Relaxed surfaces of Y3MoO6 (R-3)

Miller indices refer to the conventional cell with roughly a = 9.6 Å, c = 11.1 Å. A slab's termination, or an adsorbate's site, needn't be the most stable one. Unless it was free, the lattice is the bulk crystal's, which may come from another functional.

A (0001) slab (8 Mo, 48 O and 24 Y atoms, net moment 2.4 μB), relaxed in RPBE:
80
Lattice="9.5894 0 0 0 16.6094 0 0 0 22.6674" pbc="T T F"
Mo 9.28 0.052 7.511
O 7.718 11.324 8.544
O 8.946 1.66 8.595
O 0.765 9.39 8.565
O 1.132 12.607 8.567
O 8.548 15.215 8.6
O 5.407 1.132 8.675
O 5.886 4.169 8.745
O 2.953 3.171 8.826
O 1.721 16.379 8.8
O 6.629 8.08 8.938
O 4.069 9.998 8.942
Y 8.802 7.966 9.18
Y 3.143 11.929 9.227
Y 7.224 13.331 9.162
O 3.67 6.73 9.26
Y 3.92 16.193 9.28
Y 7.976 3.641 9.35
Mo 9.587 11.099 9.517
Mo 4.829 2.801 9.663
Y 2.548 8.604 9.687
Y 6.167 10.099 9.651
Y 7.189 0.325 9.802
Y 1.505 1.808 9.765
Y 5.725 6.289 9.768
Y 0.899 14.411 9.79
Y 2.48 5.067 9.906
O 7.992 5.774 9.853
O 5.36 12.369 9.894
O 5.843 15.145 9.909
O 0.964 6.821 10
O 3.147 14.146 9.981
O 0.483 3.811 10.333
O 8.51 9.577 10.632
O 8.781 12.961 10.588
O 3.639 1.2 10.687
O 6.83 2.437 10.731
O 1.851 10.947 10.679
O 4.201 4.13 11.047
Mo 4.789 13.85 11.305
Mo 9.466 5.628 11.352
O 7.883 16.49 11.812
O 1.16 1.323 11.872
O 5.966 9.875 11.922
O 5.597 6.562 11.986
O 2.832 8.61 11.968
O 0.786 14.742 12.034
O 1.72 5.34 12.406
O 3.743 12.563 12.645
O 6.41 13.546 12.646
O 9.033 7.166 12.725
O 4.201 15.34 12.733
O 8.484 4.395 12.771
Y 8.108 9.263 12.784
Y 2.418 10.731 12.804
Y 8.665 13.281 12.821
Y 3.382 0.968 12.962
Y 6.978 2.607 13.048
Y 0.786 3.161 12.989
Mo 4.802 8.314 13.055
Mo 9.587 16.566 13.082
Y 3.954 4.795 13.203
Y 1.685 7.419 13.329
Y 6.456 15.745 13.326
Y 5.666 11.464 13.365
Y 2.365 14.309 13.434
Y 7.092 6.085 13.491
O 5.525 1.085 13.579
O 2.814 2.972 13.727
O 7.896 11.317 13.74
O 8.865 1.673 13.837
O 5.928 4.291 13.962
O 6.638 8.175 14.037
O 0.677 9.47 13.959
O 4.119 10.064 14.007
O 1.045 12.485 13.977
O 3.629 6.836 14.07
O 8.429 15.095 14.08
O 1.778 16.317 14.053
Mo 0.301 11.038 15.079

A (0001) slab with H added as an adsorbate (1 H, 8 Mo, 48 O and 24 Y atoms, net moment 1.6 μB), relaxed in RPBE with the first 41 atoms held:
81
Lattice="9.5894 0 0 0 16.6094 0 0 0 22.6674" pbc="T T F"
Mo 9.28 0.038 6.28
O 0.746 9.401 7.314
O 7.737 11.327 7.299
O 1.133 12.593 7.318
O 5.407 1.116 7.438
O 8.932 1.639 7.364
O 8.551 15.206 7.385
O 5.868 4.182 7.453
O 2.946 3.14 7.566
O 1.715 16.387 7.609
O 6.629 8.084 7.675
O 4.07 10.004 7.69
O 3.656 6.743 7.94
Y 7.226 13.34 7.925
Y 7.955 3.65 8.04
Y 8.792 7.954 7.951
Y 3.151 11.934 7.982
Y 3.915 16.21 8.078
Mo -0.001 11.097 8.256
Mo 4.82 2.803 8.405
Y 2.551 8.6 8.411
Y 6.17 10.097 8.397
Y 5.705 6.278 8.48
Y 7.184 0.344 8.581
Y 1.485 1.828 8.558
Y 2.474 5.063 8.589
O 7.98 5.782 8.602
O 5.371 12.357 8.647
Y 0.909 14.409 8.551
O 3.158 14.137 8.733
O 5.851 15.141 8.686
O 0.974 6.842 8.782
O 0.47 3.869 8.93
O 8.79 12.94 9.343
O 6.817 2.473 9.447
O 8.505 9.587 9.382
O 1.837 10.957 9.43
O 3.63 1.228 9.475
O 4.194 4.207 9.749
Mo 9.474 5.585 10.078
Mo 4.8 13.841 10.062
O 7.771 0.03 10.644
O 1.118 1.4 10.681
O 5.605 6.62 10.695
O 2.857 8.616 10.69
O 5.978 9.874 10.677
O 0.799 14.735 10.778
O 1.696 5.303 11.173
O 9.024 7.141 11.446
O 3.76 12.553 11.422
O 6.423 13.533 11.41
O 8.502 4.361 11.494
Y 8.108 9.232 11.523
O 4.209 15.336 11.466
Y 2.419 10.734 11.554
Y 8.681 13.287 11.563
Y 3.385 0.979 11.76
Y 6.997 2.54 11.768
Mo 4.806 8.304 11.793
Mo -0.001 16.565 11.844
Y 0.767 3.141 11.943
Y 3.947 4.78 11.915
Y 1.673 7.409 12.013
Y 5.68 11.459 12.125
Y 6.432 15.75 12.12
Y 7.093 6.053 12.189
Y 2.366 14.324 12.198
O 5.505 1.078 12.403
O 2.845 2.985 12.536
O 7.937 11.294 12.528
O 5.93 4.274 12.63
O 8.845 1.701 12.689
O 0.66 9.466 12.65
O 4.141 10.033 12.737
O 1.027 12.47 12.692
O 3.636 6.852 12.763
O 6.626 8.147 12.772
O 8.446 15.102 12.807
O 1.835 16.328 12.824
Mo 0.236 11.029 13.775
H 1.42 10.907 15.065

A (0001) slab (8 Mo, 48 O and 24 Y atoms, net moment 2.6 μB), relaxed in RPBE with the first 41 atoms held:
80
Lattice="9.5894 0 0 0 16.6094 0 0 0 22.6674" pbc="T T F"
Mo 9.28 0.038 6.28
O 0.746 9.401 7.314
O 7.737 11.327 7.299
O 1.133 12.593 7.318
O 5.407 1.116 7.438
O 8.932 1.639 7.364
O 8.551 15.206 7.385
O 5.868 4.182 7.453
O 2.946 3.14 7.566
O 1.715 16.387 7.609
O 6.629 8.084 7.675
O 4.07 10.004 7.69
O 3.656 6.743 7.94
Y 7.226 13.34 7.925
Y 7.955 3.65 8.04
Y 8.792 7.954 7.951
Y 3.151 11.934 7.982
Y 3.915 16.21 8.078
Mo -0.001 11.097 8.256
Mo 4.82 2.803 8.405
Y 2.551 8.6 8.411
Y 6.17 10.097 8.397
Y 5.705 6.278 8.48
Y 7.184 0.344 8.581
Y 1.485 1.828 8.558
Y 2.474 5.063 8.589
O 7.98 5.782 8.602
O 5.371 12.357 8.647
Y 0.909 14.409 8.551
O 3.158 14.137 8.733
O 5.851 15.141 8.686
O 0.974 6.842 8.782
O 0.47 3.869 8.93
O 8.79 12.94 9.343
O 6.817 2.473 9.447
O 8.505 9.587 9.382
O 1.837 10.957 9.43
O 3.63 1.228 9.475
O 4.194 4.207 9.749
Mo 9.474 5.585 10.078
Mo 4.8 13.841 10.062
O 7.776 0.032 10.643
O 1.12 1.395 10.682
O 5.603 6.621 10.696
O 2.862 8.616 10.689
O 5.97 9.855 10.673
O 0.8 14.726 10.781
O 1.7 5.299 11.168
O 9.028 7.144 11.445
O 3.755 12.552 11.41
O 6.424 13.542 11.404
O 8.507 4.36 11.496
Y 8.107 9.243 11.531
Y 2.431 10.728 11.548
O 4.213 15.337 11.465
Y 8.678 13.27 11.572
Y 3.389 0.978 11.76
Y 7.001 2.54 11.768
Mo 4.808 8.3 11.799
Mo 0.002 16.559 11.846
Y 0.77 3.137 11.942
Y 3.95 4.778 11.915
Y 1.676 7.402 12.005
Y 5.679 11.461 12.108
Y 6.438 15.751 12.118
Y 7.098 6.055 12.184
Y 2.371 14.325 12.195
O 5.508 1.078 12.405
O 2.848 2.984 12.538
O 7.903 11.299 12.489
O 5.934 4.275 12.631
O 8.847 1.698 12.69
O 0.687 9.452 12.679
O 4.145 10.031 12.746
O 1.05 12.472 12.732
O 3.636 6.848 12.769
O 6.632 8.145 12.777
O 8.447 15.096 12.809
O 1.84 16.327 12.827
Mo 0.315 11.012 13.817

A (31-42) slab (20 Mo, 120 O and 60 Y atoms), relaxed in r2SCAN+U:
200
Lattice="13.1628 0 0 -0.976 20.556 0 0 0 26.2904" pbc="T T F"
Y 0.899 12.366 8.017
Y 7.481 12.366 8.017
O 5.19 0.068 8.473
O 11.771 0.068 8.473
O 1.41 10.455 8.495
O 7.991 10.455 8.495
O 2.407 1.749 8.733
O 8.989 1.749 8.733
Y 1.693 16.375 8.689
Y 8.274 16.375 8.689
O -0.351 16.837 8.738
O 6.231 16.837 8.738
O 5.636 11.967 8.76
O 12.218 11.967 8.76
O 1.707 14.195 8.771
O 8.288 14.195 8.771
Y 0.155 1.511 9.041
Y 6.736 1.511 9.041
Mo 5.963 9.775 9.013
Mo 12.545 9.775 9.013
O 3.115 5.749 9.112
O 9.696 5.749 9.112
O -0.329 7.744 9.09
O 6.252 7.744 9.09
O 2.817 18.237 9.13
O 9.398 18.237 9.13
Mo 2.232 20.44 9.135
Mo 8.814 20.44 9.135
O 5.586 3.337 9.159
O 12.167 3.337 9.159
Y 5.101 18.677 9.167
Y 11.683 18.677 9.167
Y 3.407 3.627 9.489
Y 9.988 3.627 9.489
O 4.09 9.356 9.652
O 10.671 9.356 9.652
O 0.167 20.033 9.761
O 6.748 20.033 9.761
Y 1.092 6.268 9.879
Y 7.674 6.268 9.879
Y 4.352 7.239 10.222
Y 10.933 7.239 10.222
Y 2.205 9.954 10.509
Y 8.786 9.954 10.509
O 4.241 14.399 10.459
O 10.822 14.399 10.459
O 1.545 4.142 10.734
O 8.127 4.142 10.734
Y 5.818 15.722 10.839
Y 12.4 15.722 10.839
O 1.588 16.136 10.799
O 8.17 16.136 10.799
O -0.068 10.401 10.852
O 6.514 10.401 10.852
Y 5.158 12.33 10.912
Y 11.739 12.33 10.912
Mo 2.259 14.027 10.923
Mo 8.84 14.027 10.923
O 2.165 7.696 11.035
O 8.747 7.696 11.035
O 5.825 5.78 11.144
O 12.406 5.78 11.144
O 2.904 12.001 11.115
O 9.486 12.001 11.115
O 4.802 17.794 11.118
O 11.384 17.794 11.118
O 6.469 1.594 11.222
O 13.05 1.594 11.222
Mo 6.124 3.713 11.19
Mo 12.705 3.713 11.19
O 2.541 20.268 11.165
O 9.123 20.268 11.165
Y 2.569 18.014 11.476
Y 9.15 18.014 11.476
O 4.09 3.178 11.584
O 10.671 3.178 11.584
O 0.197 13.773 11.587
O 6.778 13.773 11.587
Y 1.332 0.102 11.997
Y 7.913 0.102 11.997
Y 4.625 1.198 12.515
Y 11.206 1.198 12.515
O 4.6 7.98 12.457
O 11.182 7.98 12.457
O 0.811 18.577 12.761
O 7.392 18.577 12.761
Y 2.319 3.815 12.852
Y 8.9 3.815 12.852
Y -0.411 9.473 12.914
Y 6.171 9.473 12.914
O 1.905 9.815 12.855
O 8.486 9.815 12.855
O 2.638 14.039 13.048
O 9.219 14.039 13.048
Mo 2.558 7.769 13.146
Mo 9.14 7.769 13.146
O 5.015 11.487 13.052
O 11.596 11.487 13.052
O 5.648 15.951 13.084
O 12.23 15.951 13.084
Mo 5.362 18.047 13.145
Mo 11.943 18.047 13.145
O 2.48 1.498 13.244
O 9.062 1.498 13.244
O 0.101 4.051 13.239
O 6.683 4.051 13.239
O 5.076 20.143 13.206
O 11.657 20.143 13.206
O 3.211 5.722 13.436
O 9.793 5.722 13.436
Y 5.527 6.065 13.377
Y 12.109 6.065 13.377
Y 2.798 11.722 13.438
Y 9.38 11.722 13.438
O 3.332 17.517 13.53
O 9.913 17.517 13.53
O 0.517 7.557 13.835
O 7.098 7.557 13.835
Y 0.493 14.339 13.774
Y 7.074 14.339 13.774
Y 3.786 15.435 14.293
Y 10.368 15.435 14.293
O 4.921 1.763 14.703
O 11.502 1.763 14.703
O 1.028 12.36 14.707
O 7.609 12.36 14.707
Y 1.573 18.08 14.814
Y 8.155 18.08 14.814
O 5.874 9.759 15.147
O 12.455 9.759 15.147
Mo 5.575 11.826 15.101
Mo 12.156 11.826 15.101
O 5.231 13.945 15.069
O 11.812 13.945 15.069
O 1.601 15.826 15.125
O 8.182 15.826 15.125
O 2.211 3.537 15.175
O 8.792 3.537 15.175
O -0.661 18.299 15.172
O 5.921 18.299 15.172
O 2.952 7.842 15.257
O 9.533 7.842 15.257
Mo 2.859 1.511 15.368
Mo 9.44 1.511 15.368
Y -0.042 3.207 15.377
Y 6.54 3.207 15.377
O 5.184 5.138 15.44
O 11.766 5.138 15.44
O 2.553 19.957 15.491
O 9.135 19.957 15.491
Y 4.905 20.371 15.45
Y 11.486 20.371 15.45
O 3.572 11.396 15.557
O 10.154 11.396 15.557
O 0.877 1.138 15.832
O 7.459 1.138 15.832
Y 2.911 5.583 15.781
Y 9.492 5.583 15.781
Y 0.766 8.299 16.069
Y 7.347 8.299 16.069
Y 4.025 9.271 16.412
Y 10.607 9.271 16.412
O 3.975 16.06 16.529
O 10.556 16.06 16.529
O 1.027 6.183 16.64
O 7.609 6.183 16.64
Y 1.71 11.911 16.801
Y 8.292 11.911 16.801
O -0.468 12.201 17.132
O 6.113 12.201 17.132
Y 5.622 17.416 17.122
Y 12.204 17.416 17.122
O 5.447 7.795 17.202
O 12.029 7.795 17.202
O 2.003 9.79 17.178
O 8.584 9.79 17.178
Y 4.962 14.026 17.249
Y 11.544 14.026 17.249
Mo 1.91 15.654 17.155
Mo 8.491 15.654 17.155
O 1.325 17.856 17.159
O 7.906 17.856 17.159
Mo 5.735 5.765 17.277
Mo 12.316 5.765 17.277
O 3.409 1.341 17.521
O 9.991 1.341 17.521
O 6.062 3.572 17.53
O 12.643 3.572 17.53
O 2.71 13.789 17.558
O 9.292 13.789 17.558
O 4.493 19.256 17.552
O 11.074 19.256 17.552
Y 2.449 19.718 17.601
Y 9.031 19.718 17.601
O 3.708 5.084 17.795
O 10.289 5.084 17.795
O -0.072 15.468 17.817
O 6.509 15.468 17.817
Y 4.217 3.172 18.271
Y 10.798 3.172 18.271

A (12-32) slab (16 Mo, 96 O and 48 Y atoms), relaxed in r2SCAN+U:
160
Lattice="9.1333 0 0 -0.7037 23.0678 0 0 0 25.8055" pbc="T T F"
Y 0.572 6.39 7.899
Y 0.22 17.924 7.899
O 0.094 4.394 8.189
O 5.273 7.17 8.196
O -0.258 15.928 8.189
O 4.922 18.704 8.196
Y 7.195 0.307 8.272
O 8.141 10.047 8.25
Y 6.843 11.841 8.272
O 7.789 21.581 8.25
O 5.416 1.451 8.467
O 5.065 12.985 8.467
O 2.265 0.831 8.581
O 1.913 12.364 8.581
O 2.313 6.739 8.845
O 1.961 18.273 8.845
Y 1.316 2.74 8.974
Mo 4.218 5.733 9.023
Y 6.701 8.462 8.972
Mo 3.691 11.411 8.958
Y 0.964 14.274 8.974
Mo 3.867 17.267 9.023
Y 6.35 19.996 8.972
Mo 3.34 22.945 8.958
O 5.847 4.494 9.244
O 5.495 16.028 9.244
O 5.595 10.397 9.3
O 5.243 21.931 9.3
O 8.336 6.874 9.441
O 2.524 9.787 9.354
O 7.984 18.408 9.441
O 2.172 21.321 9.354
O 8.687 1.236 9.465
O 8.335 12.77 9.465
O 3.076 3.844 9.612
Y 0.629 10.833 9.609
O 2.724 15.378 9.612
Y 0.277 22.367 9.609
Y 7.773 4.663 10.043
Y 7.422 16.197 10.043
Y 4.95 2.718 10.211
Y 4.598 14.252 10.211
Y 2.434 8.049 10.669
Y 2.082 19.583 10.669
O 4.409 0.514 10.868
O 0.501 3.469 10.917
O 4.057 12.048 10.868
O 0.15 15.003 10.917
O 3.861 6.172 11.026
O 3.509 17.705 11.026
O 6.572 8.458 11.184
O 0.492 9.175 11.158
O 6.22 19.992 11.184
O 0.141 20.709 11.158
O 6.883 2.965 11.387
O 6.531 14.499 11.387
Mo 8.443 7.492 11.545
Mo 8.091 19.026 11.545
Mo 8.602 1.705 11.582
Y 2.304 4.61 11.616
Y 5.449 10.398 11.552
Mo 8.25 13.239 11.582
Y 1.952 16.143 11.616
Y 5.097 21.932 11.552
O 1.215 0.436 11.696
O 0.863 11.97 11.696
O 1.155 6.533 11.923
O 0.803 18.067 11.923
O 7.23 5.783 11.955
O 6.878 17.317 11.955
O 3.907 8.839 12.164
O 3.555 20.373 12.164
O 3.761 2.972 12.264
O 7.283 11.423 12.269
O 3.41 14.506 12.264
O 6.931 22.957 12.269
Y 5.341 7.017 12.426
Y 4.989 18.551 12.426
Y 3.147 0.814 12.723
Y 2.796 12.348 12.723
Y 0.016 10.285 13.06
Y -0.335 21.819 13.06
Y 6.924 4.062 13.369
Y 6.573 15.596 13.369
O 8.558 8.126 13.568
O 4.653 11.205 13.565
O 8.206 19.66 13.568
O 4.302 22.739 13.565
O 8.383 2.255 13.659
O 8.031 13.789 13.659
O 1.99 4.539 13.886
O 5.054 5.307 13.878
O 1.638 16.073 13.886
O 4.702 16.84 13.878
O 1.948 10.646 14.097
O 1.596 22.18 14.097
Y 0.868 6.464 14.171
Mo 3.691 9.38 14.226
Y 0.516 17.997 14.171
Mo 3.339 20.914 14.226
Y 6.841 0.695 14.271
Mo 3.841 3.601 14.276
Y 6.49 12.229 14.271
Mo 3.489 15.134 14.276
O 5.419 8.12 14.453
O 5.068 19.654 14.453
O 2.654 1.91 14.646
O 2.302 13.444 14.646
O 5.709 2.633 14.676
O 5.357 14.166 14.676
O 8.408 4.907 14.807
O 8.057 16.441 14.807
O 2.663 7.594 14.886
O 7.89 10.588 14.947
O 2.311 19.128 14.886
O 7.538 22.122 14.947
Y 0.728 3.024 15.123
Y 0.376 14.558 15.123
Y 7.379 8.385 15.561
Y 7.028 19.919 15.561
Y 4.537 6.443 15.762
Y 4.185 17.977 15.762
Y 2.508 0.229 16.167
O 0.075 7.176 16.215
Y 2.156 11.763 16.167
O -0.276 18.71 16.215
O 3.588 9.828 16.347
O 3.236 21.362 16.347
O 3.964 4.236 16.392
O 3.613 15.77 16.392
O 6.695 0.71 16.548
O 0.627 1.314 16.47
O 6.562 6.513 16.492
O 6.343 12.243 16.548
O 0.275 12.848 16.47
O 6.21 18.047 16.492
Mo 8.083 5.29 16.776
Y 1.845 8.332 16.828
Mo 7.731 16.824 16.776
Y 1.493 19.866 16.828
Y 5.513 2.595 16.861
O 0.797 4.447 16.942
Mo 8.238 11.216 16.859
Y 5.161 14.129 16.861
O 0.445 15.981 16.942
Mo 7.886 22.75 16.859
O 0.869 10.226 17.185
O 0.517 21.76 17.185
O 6.867 9.62 17.312
O 6.515 21.154 17.312
O 4.14 1 17.486
O 7.107 3.943 17.548
Y 5.085 10.752 17.532
O 3.788 12.534 17.486
O 6.755 15.476 17.548
Y 4.733 22.286 17.532
O 3.131 6.738 17.61
O 2.78 18.272 17.61
Y 2.596 4.762 17.942
Y 2.244 16.296 17.942

A (21-31) slab (16 Mo, 96 O and 48 Y atoms), relaxed in r2SCAN+U with the first 64 atoms held:
160
Lattice="13.1628 0 0 5.8494 14.4779 0 0 0 27.1033" pbc="T T F"
Y 9.639 11.051 11.475
Y 16.22 11.051 11.475
Y 7.383 13.734 11.479
Y 13.964 13.734 11.479
Mo 9.384 7.066 11.636
Mo 15.966 7.066 11.636
Y 4.804 0.399 11.793
Y 11.386 0.399 11.793
Y 2.548 3.082 11.798
Y 9.13 3.082 11.798
Y 5.772 5.392 11.981
Y 12.354 5.392 11.981
O 6.898 3.407 12.093
O 13.48 3.407 12.093
O 3.483 5.069 12.141
O 10.065 5.069 12.141
O 7.351 6.906 12.378
O 13.933 6.906 12.378
O 2.643 0.88 12.515
O 9.224 0.88 12.515
O 7.87 11.839 12.637
O 14.451 11.839 12.637
O 5.523 13.45 12.775
O 12.104 13.45 12.775
Mo 5.849 11.375 13.129
Mo 12.431 11.375 13.129
O 6.176 9.3 13.482
O 12.758 9.3 13.482
O 10.411 10.912 13.621
O 16.992 10.912 13.621
O 3.207 7.392 13.743
O 9.788 7.392 13.743
O 5.08 1.367 13.88
O 11.661 1.367 13.88
O 2.366 3.204 14.117
O 8.948 3.204 14.117
O 5.533 4.866 14.165
O 12.114 4.866 14.165
Y 6.659 2.881 14.277
Y 13.24 2.881 14.277
Y 3.301 5.191 14.46
Y 9.883 5.191 14.46
Y 7.627 7.874 14.464
Y 14.208 7.874 14.464
Mo 3.047 1.206 14.622
Mo 9.628 1.206 14.622
Y 4.316 9.016 14.779
Y 10.898 9.016 14.779
Y 8.642 11.7 14.783
Y 15.223 11.7 14.783
Y 11.866 14.01 14.967
Y 18.447 14.01 14.967
O 6.41 12.025 15.079
O 12.992 12.025 15.079
O 9.577 13.687 15.127
O 16.158 13.687 15.127
O 1.014 1.045 15.363
O 7.595 1.045 15.363
O 8.736 9.498 15.5
O 15.317 9.498 15.5
O 8.114 5.978 15.622
O 14.695 5.978 15.622
O 5.767 7.59 15.761
O 12.348 7.59 15.761
O 3.868 8.029 7.773
O 10.45 8.028 7.773
O 3.356 4.511 7.863
O 9.937 4.511 7.862
O 2.623 0.45 8.084
O 9.204 0.45 8.084
O 11.245 13.142 8.058
O 17.827 13.142 8.059
O 5.827 2.059 8.177
O 12.408 2.058 8.176
Y 0.366 0.156 8.368
Y 6.947 0.156 8.368
Y 3.665 2.371 8.466
Y 10.247 2.37 8.465
Y 7.976 4.956 8.611
Y 14.558 4.957 8.612
Mo 9.281 13.065 8.734
Mo 15.862 13.064 8.734
Y 4.358 6.313 8.806
Y 10.938 6.313 8.808
Y 8.915 9.007 8.851
Y 15.497 9.008 8.851
O 6.762 9.399 9.043
O 13.343 9.398 9.042
Y 5.561 11.227 9.028
Y 12.142 11.226 9.027
O 9.849 10.992 9.152
O 16.43 10.993 9.152
O 7.173 12.779 9.378
O 13.755 12.779 9.378
O 1.774 3.14 9.645
O 8.355 3.14 9.645
O 8.836 6.632 9.588
O 15.418 6.632 9.587
O 6.024 4.88 9.66
O 12.606 4.88 9.658
Mo 6.322 2.759 10.123
Mo 12.904 2.759 10.122
O 6.673 0.696 10.489
O 13.255 0.696 10.489
O 4.309 2.283 10.587
O 10.89 2.284 10.587
O 9.543 13.249 10.757
O 16.124 13.249 10.757
O 4.823 7.237 10.865
O 11.406 7.236 10.865
O 8.747 9.052 11.099
O 15.328 9.052 11.099
O 5.295 10.745 11.135
O 11.877 10.745 11.135
Y 6.426 8.749 11.251
Y 13.008 8.749 11.251
Mo 6.094 5.517 16.13
Mo 12.676 5.517 16.13
O 6.413 3.459 16.414
O 12.994 3.459 16.414
O 4.084 5.084 16.56
O 10.666 5.084 16.56
O 3.474 1.537 16.653
O 10.056 1.537 16.653
O 4.551 9.927 16.836
O 11.132 9.927 16.836
O 8.475 11.789 17.071
O 15.056 11.789 17.071
O 11.521 13.508 17.156
O 18.102 13.508 17.156
Y 6.177 11.38 17.385
Y 12.759 11.38 17.385
Y 9.335 13.818 17.393
Y 15.917 13.818 17.393
Y 1.304 2.147 17.535
Y 7.886 2.147 17.535
Mo 9.073 9.668 17.522
Mo 15.654 9.668 17.522
Y 4.568 3.072 17.71
Y 11.15 3.072 17.71
Y 8.841 5.843 17.768
Y 15.423 5.843 17.768
Y 5.518 8.045 17.907
Y 12.099 8.045 17.907
O 6.661 6.182 18.048
O 13.242 6.182 18.048
O 3.261 7.803 18.13
O 9.842 7.803 18.13
O 7.107 9.479 18.099
O 13.688 9.479 18.099
O 2.549 3.743 18.386
O 9.131 3.743 18.386
O 1.833 0.227 18.545
O 8.414 0.227 18.545
O 5.995 1.672 18.569
O 12.576 1.672 18.569
Mo 5.832 14.062 18.926
Mo 12.413 14.062 18.926
O 5.748 12.212 19.325
O 12.33 12.212 19.325

A (11-23) slab (16 Mo, 96 O and 48 Y atoms), relaxed in r2SCAN+U with the first 58 atoms held:
160
Lattice="13.1626 0 0 -6.3374 14.9311 0 0 0 26.8794" pbc="T T F"
O 0.815 11.41 11.538
O 7.396 11.41 11.538
O 1.049 0.851 11.673
O 7.63 0.851 11.673
Y -1.045 10.107 11.792
Y 5.536 10.107 11.792
O -3.239 13.755 11.829
O 3.342 13.755 11.829
O 2.508 3.288 11.915
O 9.089 3.288 11.915
Y 3.28 1.139 12.004
Y 9.862 1.139 12.004
Y -5.528 13.587 12.148
Y 1.053 13.587 12.148
Mo 0.488 2.785 12.367
Mo 7.069 2.785 12.367
Y 0.167 6.915 12.585
Y 6.748 6.915 12.585
Y 4.277 4.432 12.729
Y 10.859 4.432 12.729
O 5.049 2.283 12.819
O 11.631 2.283 12.819
O -2.122 6.747 12.905
O 4.459 6.747 12.905
Y -4.316 10.395 12.941
Y 2.265 10.395 12.941
O -0.073 4.72 13.061
O 6.509 4.72 13.061
O 0.405 9.092 13.195
O 6.986 9.092 13.195
O -2.154 11.105 13.44
O 4.427 11.105 13.44
O -0.526 13.949 13.671
O 6.056 13.949 13.671
Mo -2.559 13.204 13.814
Mo 4.023 13.204 13.814
O -4.592 12.459 13.958
O 1.99 12.459 13.958
O 3.375 0.372 14.189
O 9.956 0.372 14.189
O 0.815 2.384 14.433
O 7.397 2.384 14.433
O 1.293 6.757 14.567
O 7.874 6.757 14.567
Y 5.536 1.081 14.687
Y 12.118 1.081 14.687
O 3.342 4.729 14.724
O 9.924 4.729 14.724
O -3.829 9.193 14.81
O 2.752 9.193 14.81
Y 3.524 7.045 14.899
Y 10.106 7.045 14.899
Y 1.053 4.562 15.043
Y 7.635 4.562 15.043
Mo 0.732 8.691 15.262
Mo 7.313 8.691 15.262
Y 0.411 12.82 15.48
Y 6.992 12.82 15.48
O 12.175 2.227 8.037
O 4.831 14.609 7.987
O 1.99 0.727 8.233
O 5.313 2.138 8.151
Mo 10.308 1.372 8.317
O 3.238 3.648 8.476
O 8.522 0.766 8.647
Mo 3.427 1.727 8.59
O 9.866 3.397 8.591
O 0.469 5.613 8.74
O 7.086 5.588 8.684
Y -1.193 4.168 8.934
Y 5.408 4.271 8.946
O 1.128 9.833 8.879
O 7.716 9.812 8.895
O 3.111 7.848 9.023
O 9.703 7.836 9.014
O 2.59 12.135 9.133
O -3.964 12.156 9.129
Y -3.284 10.012 9.179
Y 3.319 10.046 9.176
Y 7.502 7.633 9.296
Y 0.902 7.663 9.291
Y -0.011 0.898 9.444
Mo 0.645 11.717 9.502
Mo 7.204 11.715 9.504
Y 6.662 0.979 9.576
Y 4.298 13.434 9.732
O -1.458 11.226 9.894
O 5.141 11.224 9.857
Y -2.322 13.3 9.926
Y 8.656 4.474 9.967
Y 1.988 4.574 10.023
O 4.252 0.667 10.057
O -0.057 13.688 10.141
O 10.974 0.897 10.187
O 6.595 13.66 10.185
O 0.232 3.164 10.311
O 6.748 3.195 10.311
O 4.223 5.219 10.586
O 10.789 5.214 10.592
O -0.738 8.064 10.809
O 5.846 8.055 10.805
Mo -2.773 7.283 10.917
Mo 3.813 7.304 10.913
O 1.775 6.604 11.118
O 8.35 6.584 11.108
O -3.201 9.43 11.33
O 3.386 9.43 11.331
Y -2.068 10.338 15.631
Y 4.519 10.344 15.604
Y 2.244 1.398 15.814
Y 8.83 1.377 15.812
O -1.286 8.208 15.79
O 5.314 8.183 15.781
O -1.856 12.701 15.781
O 4.744 12.693 15.789
O 0.195 10.634 16.007
O 6.791 10.632 15.988
O 0.436 0.035 16.121
O 6.997 0.036 16.13
O 4.41 2.061 16.338
O 10.993 2.01 16.353
O -0.563 4.88 16.558
O 6.03 4.914 16.558
Mo 10.572 4.138 16.683
Mo 3.988 4.175 16.723
O 1.965 3.433 16.876
O 8.524 3.407 16.862
O 10.149 6.192 17.001
O 3.665 6.298 17.173
O 1.114 8.29 17.403
O 7.723 8.301 17.425
O -3.096 10.848 17.522
O 3.518 10.836 17.483
Y 5.88 6.896 17.574
O -5.149 12.707 17.575
O 1.454 12.703 17.576
Y -2.827 13.094 17.648
Y -0.899 6.98 17.71
Y 3.771 13.087 17.656
O 9.208 0.24 17.777
O 2.631 0.254 17.768
Y 1.489 10.51 17.817
Y 8.016 10.521 17.788
Mo -5.792 14.705 18.148
Mo 0.794 14.689 18.157
Y 0.256 3.794 18.325
Y 6.873 3.769 18.345
Y 4.444 1.443 18.465
Y 11.016 1.444 18.477
O -1.188 14.208 18.538
O 5.403 14.213 18.548
O 4.662 3.618 18.629
O 11.215 3.615 18.632
Y 9.096 7.015 18.649
Y 2.337 7.073 18.663
O 0.038 1.635 18.788
O 6.62 1.617 18.819
O 0.729 5.835 18.959
O 7.273 5.815 18.951
O -2.187 7.691 19.171
